Relaxed structures from a DFT study of MoCl5 adsorbed on α-quartz SiO2(0001) with 9.7 geminal silanols per nm²

They can include metastable forms and reference structures, such as a clean host or a free molecule. Learned potentials proposed many of the starting structures, and made any amorphous part.

A slab (Cl5H28MoO84Si35, net moment 1 μB), relaxed in r2SCAN+rVV10 with the first 56 atoms held:
153
Lattice="12.8783 0 0 -6.4392 11.153 0 0 0 30" pbc="T T F"
O 4.898 0.035 5
H 0.004 0.703 5.009
O 0.299 1.628 5
H 8.283 2.296 5.009
O 8.578 3.221 5
H 3.683 3.89 5.009
O 3.978 4.815 5
H -0.916 5.483 5.009
O -0.621 6.408 5
H 7.363 7.076 5.009
O 7.658 8.001 5
H 2.764 8.669 5.009
O 3.058 9.595 5
H -1.836 10.263 5.009
H 6.634 0.006 5.192
H 2.035 1.599 5.192
H 10.314 3.192 5.192
H 5.714 4.786 5.192
H 1.115 6.379 5.192
H -3.485 7.972 5.192
H 4.794 9.565 5.192
O 7.541 0.274 5.441
O 2.942 1.867 5.441
O -1.658 3.46 5.441
O 6.621 5.053 5.441
O 2.022 6.647 5.441
O -2.578 8.24 5.441
O 5.701 9.833 5.441
Si 4.106 0.968 6.098
Si -0.493 2.562 6.098
Si 7.786 4.155 6.098
Si 3.187 5.748 6.098
Si -1.413 7.341 6.098
Si 6.866 8.935 6.098
Si 2.267 10.528 6.098
O 9.677 0.513 6.697
O 5.077 2.107 6.697
O 0.478 3.7 6.697
O 8.757 5.293 6.697
O 4.157 6.887 6.697
O -0.442 8.48 6.697
O -5.042 10.073 6.697
O -0.869 1.538 7.291
O 7.41 3.131 7.291
O 2.81 4.724 7.291
O -1.789 6.317 7.291
O 6.49 7.911 7.291
O 1.891 9.504 7.291
O -2.709 11.097 7.291
Si 10.744 0.739 7.89
Si 6.144 2.333 7.89
Si 1.545 3.926 7.89
Si -3.054 5.519 7.89
Si 5.224 7.113 7.89
Si 0.625 8.706 7.89
Si -3.974 10.299 7.89
O 6.593 0.911 8.499
O 2.026 2.506 8.478
O 10.292 4.096 8.483
O 5.707 5.697 8.487
O 1.104 7.285 8.475
O -3.497 8.882 8.488
O 4.78 10.471 8.48
O 10.064 1.57 9.095
O 5.467 3.171 9.094
O 0.87 4.761 9.096
O 9.146 6.354 9.095
O 4.539 7.945 9.093
O -0.052 9.539 9.1
O -4.653 11.136 9.095
Si 1.753 1.48 9.695
Si 10.019 3.065 9.697
Si 5.429 4.664 9.697
Si 0.833 6.259 9.693
Si -3.765 7.847 9.7
Si 4.499 9.441 9.691
Si -0.103 11.03 9.716
O 4.892 0.065 10.421
O 0.301 1.707 10.363
O 8.563 3.266 10.366
O 3.973 4.877 10.36
O -0.62 6.474 10.359
O 7.66 8.062 10.373
O 3.048 9.657 10.364
O 7.489 0.125 10.824
O 2.895 1.712 10.814
O -1.72 3.307 10.817
O 6.564 4.889 10.827
O 1.976 6.505 10.81
O -2.625 8.076 10.823
O 5.639 9.671 10.814
Si 4.163 1.013 11.515
Si -0.407 2.645 11.474
Si 7.859 4.196 11.488
Si 3.272 5.817 11.472
Si -1.326 7.392 11.489
Si 6.934 8.989 11.478
Si 2.353 10.598 11.481
O 9.868 0.537 11.981
O 5.231 2.095 12.043
O 0.64 3.766 11.97
O 8.933 5.283 11.996
O 4.347 6.9 11.989
O -0.258 8.482 12.008
O -4.893 10.106 11.993
O 3.66 0.199 12.825
O -0.835 1.798 12.782
O 7.414 3.356 12.794
O 2.819 4.974 12.775
O -1.759 6.514 12.774
O 6.508 8.153 12.792
O 1.912 9.761 12.791
Si 10.814 0.867 13.259
Si 6.171 2.461 13.314
Si 1.548 4.11 13.27
Si -3.003 5.612 13.274
Si 5.26 7.246 13.286
Si 0.67 8.852 13.287
Si -3.902 10.286 13.258
O -3.035 9.023 13.753
O 5.158 10.74 13.88
O 6.914 1.217 14.029
O 2.242 2.826 13.978
O -2.251 4.357 13.962
O 6.004 5.999 13.993
O 1.423 7.605 13.992
H -3.446 8.211 14.12
H 4.726 9.9 14.14
H 6.507 0.35 14.228
H 10.222 3.501 14.2
H 5.596 5.133 14.195
H 1.002 6.747 14.203
H 8.947 1.516 14.32
O 9.902 1.704 14.326
H 4.317 3.18 14.345
O 5.267 3.384 14.32
H -0.318 4.795 14.292
O 0.635 4.998 14.294
H 8.025 6.344 14.322
O 8.984 6.504 14.316
H 3.385 7.962 14.286
O 4.341 8.149 14.293
H -1.194 9.534 14.308
O -0.244 9.747 14.306
H -5.876 10.808 14.252
O -4.92 10.757 14.495
H 1.764 2.402 14.713
Cl 3.723 0.754 16.066
Cl 0.585 1.794 16.431
Cl 6.207 9.847 16.73
Mo -4.673 10.926 16.769
Cl -3.638 8.872 16.881
Cl 2.036 0.181 18.941

A slab (Cl5H28MoO84Si35, net moment 1 μB), relaxed in r2SCAN+rVV10 with the first 56 atoms held:
153
Lattice="12.8783 0 0 -6.4392 11.153 0 0 0 30" pbc="T T F"
O 4.898 0.035 5
H 0.004 0.703 5.009
O 0.299 1.628 5
H 8.283 2.296 5.009
O 8.578 3.221 5
H 3.683 3.89 5.009
O 3.978 4.815 5
H -0.916 5.483 5.009
O -0.621 6.408 5
H 7.363 7.076 5.009
O 7.658 8.001 5
H 2.764 8.669 5.009
O 3.058 9.595 5
H -1.836 10.263 5.009
H 6.634 0.006 5.192
H 2.035 1.599 5.192
H 10.314 3.192 5.192
H 5.714 4.786 5.192
H 1.115 6.379 5.192
H -3.485 7.972 5.192
H 4.794 9.565 5.192
O 7.541 0.274 5.441
O 2.942 1.867 5.441
O -1.658 3.46 5.441
O 6.621 5.053 5.441
O 2.022 6.647 5.441
O -2.578 8.24 5.441
O 5.701 9.833 5.441
Si 4.106 0.968 6.098
Si -0.493 2.562 6.098
Si 7.786 4.155 6.098
Si 3.187 5.748 6.098
Si -1.413 7.341 6.098
Si 6.866 8.935 6.098
Si 2.267 10.528 6.098
O 9.677 0.513 6.697
O 5.077 2.107 6.697
O 0.478 3.7 6.697
O 8.757 5.293 6.697
O 4.157 6.887 6.697
O -0.442 8.48 6.697
O -5.042 10.073 6.697
O -0.869 1.538 7.291
O 7.41 3.131 7.291
O 2.81 4.724 7.291
O -1.789 6.317 7.291
O 6.49 7.911 7.291
O 1.891 9.504 7.291
O -2.709 11.097 7.291
Si 10.744 0.739 7.89
Si 6.144 2.333 7.89
Si 1.545 3.926 7.89
Si -3.054 5.519 7.89
Si 5.224 7.113 7.89
Si 0.625 8.706 7.89
Si -3.974 10.299 7.89
O 6.593 0.911 8.5
O 2.026 2.506 8.478
O 10.292 4.097 8.483
O 5.708 5.698 8.487
O 1.104 7.285 8.474
O -3.496 8.882 8.488
O 4.78 10.471 8.48
O 10.065 1.571 9.095
O 5.467 3.171 9.094
O 0.871 4.761 9.096
O 9.146 6.354 9.095
O 4.539 7.945 9.093
O -0.052 9.539 9.1
O -4.652 11.136 9.096
Si 1.754 1.48 9.695
Si 10.021 3.066 9.697
Si 5.43 4.664 9.697
Si 0.833 6.259 9.692
Si -3.764 7.847 9.7
Si 4.499 9.441 9.691
Si -0.102 11.03 9.716
O 4.893 0.064 10.423
O 0.303 1.706 10.366
O 8.565 3.266 10.368
O 3.974 4.877 10.36
O -0.619 6.473 10.36
O 7.661 8.062 10.373
O 3.049 9.657 10.364
O 7.49 0.126 10.823
O 2.898 1.713 10.813
O -1.718 3.307 10.817
O 6.565 4.889 10.827
O 1.977 6.506 10.809
O -2.624 8.077 10.823
O 5.64 9.671 10.813
Si 4.164 1.014 11.516
Si -0.406 2.646 11.476
Si 7.86 4.197 11.488
Si 3.273 5.819 11.471
Si -1.325 7.393 11.489
Si 6.935 8.99 11.477
Si 2.354 10.599 11.481
O 9.87 0.538 11.982
O 5.233 2.095 12.044
O 0.642 3.765 11.972
O 8.933 5.285 11.997
O 4.348 6.902 11.987
O -0.256 8.483 12.007
O -4.892 10.107 11.993
O 3.659 0.202 12.826
O -0.835 1.8 12.783
O 7.415 3.358 12.794
O 2.819 4.979 12.775
O -1.759 6.517 12.775
O 6.509 8.155 12.792
O 1.912 9.764 12.791
Si 10.814 0.869 13.261
Si 6.171 2.464 13.315
Si 1.548 4.116 13.273
Si -3.004 5.615 13.275
Si 5.26 7.249 13.284
Si 0.67 8.854 13.287
Si -3.901 10.286 13.258
O -3.033 9.025 13.754
O 5.157 10.742 13.884
O 6.913 1.223 14.035
O 2.243 2.836 13.987
O -2.251 4.36 13.963
O 6.002 6.001 13.992
O 1.423 7.607 13.993
H -3.445 8.214 14.124
H 4.725 9.9 14.138
H 6.507 0.353 14.229
H 10.222 3.504 14.202
H 5.595 5.135 14.193
H 1.001 6.75 14.203
H 8.947 1.519 14.322
O 9.902 1.707 14.327
H 4.317 3.185 14.344
O 5.267 3.39 14.318
H -0.32 4.802 14.291
O 0.633 5.005 14.292
H 8.024 6.347 14.322
O 8.983 6.506 14.317
H 3.383 7.964 14.284
O 4.339 8.153 14.29
H -1.194 9.536 14.306
O -0.244 9.75 14.304
H -5.875 10.806 14.257
O -4.918 10.756 14.497
H 1.764 2.415 14.723
Cl 3.725 0.764 16.067
Cl 0.586 1.791 16.437
Cl 6.221 9.835 16.73
Mo -4.666 10.925 16.769
Cl -3.612 8.88 16.892
Cl 2.04 0.182 18.942

A slab (Cl5H28MoO84Si35, net moment 1 μB), relaxed in r2SCAN+rVV10 with the first 56 atoms held:
153
Lattice="12.8783 0 0 -6.4392 11.153 0 0 0 30" pbc="T T F"
O 4.898 0.035 5
H 0.004 0.703 5.009
O 0.299 1.628 5
H 8.283 2.296 5.009
O 8.578 3.221 5
H 3.683 3.89 5.009
O 3.978 4.815 5
H -0.916 5.483 5.009
O -0.621 6.408 5
H 7.363 7.076 5.009
O 7.658 8.001 5
H 2.764 8.669 5.009
O 3.058 9.595 5
H -1.836 10.263 5.009
H 6.634 0.006 5.192
H 2.035 1.599 5.192
H 10.314 3.192 5.192
H 5.714 4.786 5.192
H 1.115 6.379 5.192
H -3.485 7.972 5.192
H 4.794 9.565 5.192
O 7.541 0.274 5.441
O 2.942 1.867 5.441
O -1.658 3.46 5.441
O 6.621 5.053 5.441
O 2.022 6.647 5.441
O -2.578 8.24 5.441
O 5.701 9.833 5.441
Si 4.106 0.968 6.098
Si -0.493 2.562 6.098
Si 7.786 4.155 6.098
Si 3.187 5.748 6.098
Si -1.413 7.341 6.098
Si 6.866 8.935 6.098
Si 2.267 10.528 6.098
O 9.677 0.513 6.697
O 5.077 2.107 6.697
O 0.478 3.7 6.697
O 8.757 5.293 6.697
O 4.157 6.887 6.697
O -0.442 8.48 6.697
O -5.042 10.073 6.697
O -0.869 1.538 7.291
O 7.41 3.131 7.291
O 2.81 4.724 7.291
O -1.789 6.317 7.291
O 6.49 7.911 7.291
O 1.891 9.504 7.291
O -2.709 11.097 7.291
Si 10.744 0.739 7.89
Si 6.144 2.333 7.89
Si 1.545 3.926 7.89
Si -3.054 5.519 7.89
Si 5.224 7.113 7.89
Si 0.625 8.706 7.89
Si -3.974 10.299 7.89
O 6.593 0.911 8.499
O 2.027 2.507 8.479
O 10.292 4.097 8.483
O 5.707 5.697 8.487
O 1.104 7.285 8.474
O -3.496 8.882 8.488
O 4.78 10.471 8.48
O 10.065 1.571 9.095
O 5.467 3.171 9.094
O 0.87 4.761 9.096
O 9.146 6.354 9.095
O 4.54 7.945 9.093
O -0.052 9.539 9.101
O -4.653 11.136 9.095
Si 1.754 1.48 9.695
Si 10.02 3.066 9.697
Si 5.43 4.664 9.697
Si 0.833 6.259 9.692
Si -3.764 7.847 9.7
Si 4.5 9.441 9.692
Si -0.102 11.03 9.716
O 4.893 0.065 10.423
O 0.303 1.708 10.365
O 8.564 3.266 10.368
O 3.974 4.876 10.361
O -0.619 6.474 10.36
O 7.661 8.062 10.373
O 3.049 9.657 10.365
O 7.491 0.126 10.823
O 2.897 1.712 10.813
O -1.719 3.307 10.818
O 6.565 4.89 10.826
O 1.977 6.506 10.809
O -2.624 8.077 10.823
O 5.641 9.672 10.814
Si 4.164 1.014 11.517
Si -0.406 2.646 11.476
Si 7.859 4.197 11.488
Si 3.273 5.818 11.472
Si -1.325 7.393 11.489
Si 6.935 8.99 11.478
Si 2.354 10.599 11.481
O 9.869 0.538 11.982
O 5.232 2.095 12.045
O 0.64 3.767 11.973
O 8.934 5.284 11.997
O 4.348 6.902 11.987
O -0.257 8.483 12.008
O -4.891 10.106 11.995
O 3.66 0.202 12.827
O -0.835 1.799 12.783
O 7.414 3.358 12.794
O 2.819 4.979 12.776
O -1.759 6.516 12.774
O 6.508 8.155 12.793
O 1.912 9.764 12.792
Si 10.814 0.869 13.261
Si 6.17 2.465 13.316
Si 1.547 4.116 13.272
Si -3.004 5.615 13.275
Si 5.259 7.249 13.285
Si 0.67 8.854 13.288
Si -3.9 10.286 13.26
O -3.032 9.025 13.756
O 5.156 10.742 13.884
O 6.912 1.223 14.035
O 2.242 2.836 13.986
O -2.252 4.361 13.966
O 6.001 6.002 13.994
O 1.423 7.608 13.993
H -3.442 8.214 14.124
H 4.724 9.9 14.137
H 6.506 0.355 14.231
H 10.221 3.504 14.202
H 5.594 5.135 14.195
H 1.002 6.75 14.203
H 8.947 1.52 14.321
O 9.902 1.708 14.326
H 4.315 3.187 14.344
O 5.266 3.391 14.319
H -0.32 4.802 14.292
O 0.633 5.006 14.293
H 8.024 6.348 14.322
O 8.983 6.508 14.316
H 3.382 7.964 14.283
O 4.338 8.154 14.289
H -1.193 9.535 14.309
O -0.244 9.75 14.306
H -5.874 10.808 14.256
O -4.918 10.756 14.499
H 1.763 2.413 14.72
Cl 3.721 0.763 16.07
Cl 0.577 1.786 16.435
Cl 6.215 9.835 16.727
Mo -4.67 10.924 16.771
Cl -3.623 8.876 16.891
Cl 2.037 0.181 18.943

A slab (Cl5H28MoO84Si35, net moment 1 μB), relaxed in r2SCAN+rVV10 with the first 56 atoms held:
153
Lattice="12.8783 0 0 -6.4392 11.153 0 0 0 30" pbc="T T F"
O 4.898 0.035 5
H 0.004 0.703 5.009
O 0.299 1.628 5
H 8.283 2.296 5.009
O 8.578 3.221 5
H 3.683 3.89 5.009
O 3.978 4.815 5
H -0.916 5.483 5.009
O -0.621 6.408 5
H 7.363 7.076 5.009
O 7.658 8.001 5
H 2.764 8.669 5.009
O 3.058 9.595 5
H -1.836 10.263 5.009
H 6.634 0.006 5.192
H 2.035 1.599 5.192
H 10.314 3.192 5.192
H 5.714 4.786 5.192
H 1.115 6.379 5.192
H -3.485 7.972 5.192
H 4.794 9.565 5.192
O 7.541 0.274 5.441
O 2.942 1.867 5.441
O -1.658 3.46 5.441
O 6.621 5.053 5.441
O 2.022 6.647 5.441
O -2.578 8.24 5.441
O 5.701 9.833 5.441
Si 4.106 0.968 6.098
Si -0.493 2.562 6.098
Si 7.786 4.155 6.098
Si 3.187 5.748 6.098
Si -1.413 7.341 6.098
Si 6.866 8.935 6.098
Si 2.267 10.528 6.098
O 9.677 0.513 6.697
O 5.077 2.107 6.697
O 0.478 3.7 6.697
O 8.757 5.293 6.697
O 4.157 6.887 6.697
O -0.442 8.48 6.697
O -5.042 10.073 6.697
O -0.869 1.538 7.291
O 7.41 3.131 7.291
O 2.81 4.724 7.291
O -1.789 6.317 7.291
O 6.49 7.911 7.291
O 1.891 9.504 7.291
O -2.709 11.097 7.291
Si 10.744 0.739 7.89
Si 6.144 2.333 7.89
Si 1.545 3.926 7.89
Si -3.054 5.519 7.89
Si 5.224 7.113 7.89
Si 0.625 8.706 7.89
Si -3.974 10.299 7.89
O 6.621 0.915 8.485
O 2.021 2.508 8.486
O 10.293 4.095 8.479
O 5.698 5.694 8.487
O 1.096 7.286 8.485
O -3.502 8.88 8.488
O 4.777 10.473 8.486
O 10.059 1.571 9.094
O 5.466 3.168 9.096
O 0.866 4.763 9.094
O 9.149 6.351 9.097
O 4.544 7.947 9.095
O -0.049 9.543 9.097
O -4.655 11.136 9.093
Si 1.749 1.476 9.699
Si 10.015 3.066 9.692
Si 5.427 4.663 9.701
Si 0.829 6.256 9.7
Si -3.772 7.845 9.699
Si 4.506 9.441 9.699
Si -0.085 11.038 9.701
O 4.904 0.098 10.379
O 0.297 1.693 10.374
O 8.562 3.275 10.366
O 3.975 4.873 10.377
O -0.623 6.466 10.377
O 7.649 8.043 10.367
O 3.058 9.649 10.382
O 7.498 0.123 10.82
O 2.891 1.708 10.82
O -1.726 3.303 10.814
O 6.566 4.898 10.824
O 1.974 6.497 10.816
O -2.633 8.082 10.822
O 5.652 9.676 10.816
Si 4.19 1.031 11.49
Si -0.417 2.641 11.473
Si 7.866 4.214 11.485
Si 3.27 5.815 11.487
Si -1.334 7.402 11.488
Si 6.948 8.988 11.476
Si 2.352 10.59 11.492
O 9.867 0.527 12.001
O 5.25 2.127 12.01
O 0.63 3.765 11.96
O 8.94 5.304 11.989
O 4.34 6.907 11.996
O -0.268 8.5 11.996
O -4.85 10.079 11.968
O 3.742 0.184 12.792
O -0.851 1.811 12.793
O 7.424 3.38 12.797
O 2.813 4.988 12.797
O -1.782 6.571 12.8
O 6.503 8.17 12.796
O 1.895 9.762 12.803
Si 10.79 0.891 13.284
Si 6.174 2.481 13.295
Si 1.561 4.073 13.254
Si -3.031 5.663 13.285
Si 5.254 7.266 13.288
Si 0.647 8.852 13.288
Si -3.946 10.429 13.266
O 2.283 2.769 13.879
O 6.911 1.226 14.002
H 1.844 1.903 13.998
O -2.289 4.414 13.999
O 5.996 6.019 14.001
O 1.39 7.601 13.994
O -3.224 9.184 13.997
O 5.11 10.798 13.986
O 1.545 0.191 14.248
H 6.501 0.357 14.185
H 10.18 3.547 14.189
H 5.59 5.152 14.202
H 0.984 6.734 14.193
H -3.635 8.317 14.192
H 4.701 9.932 14.188
H 8.914 1.577 14.303
O 9.867 1.775 14.308
O 5.278 3.397 14.312
H -0.293 4.746 14.314
O 0.659 4.945 14.304
H 7.967 6.363 14.29
O 8.921 6.559 14.292
H 3.384 7.978 14.297
O 4.337 8.175 14.292
H -1.226 9.552 14.307
O -0.272 9.75 14.302
H -5.847 11.127 14.252
H 4.334 3.178 14.378
Cl 4.035 0.626 16.257
Cl 0.104 1.955 16.463
Cl 2.88 3.487 17.08
Mo 2.114 1.306 17.211
Cl -5.03 10.27 17.381
Cl 2.27 1.419 19.428
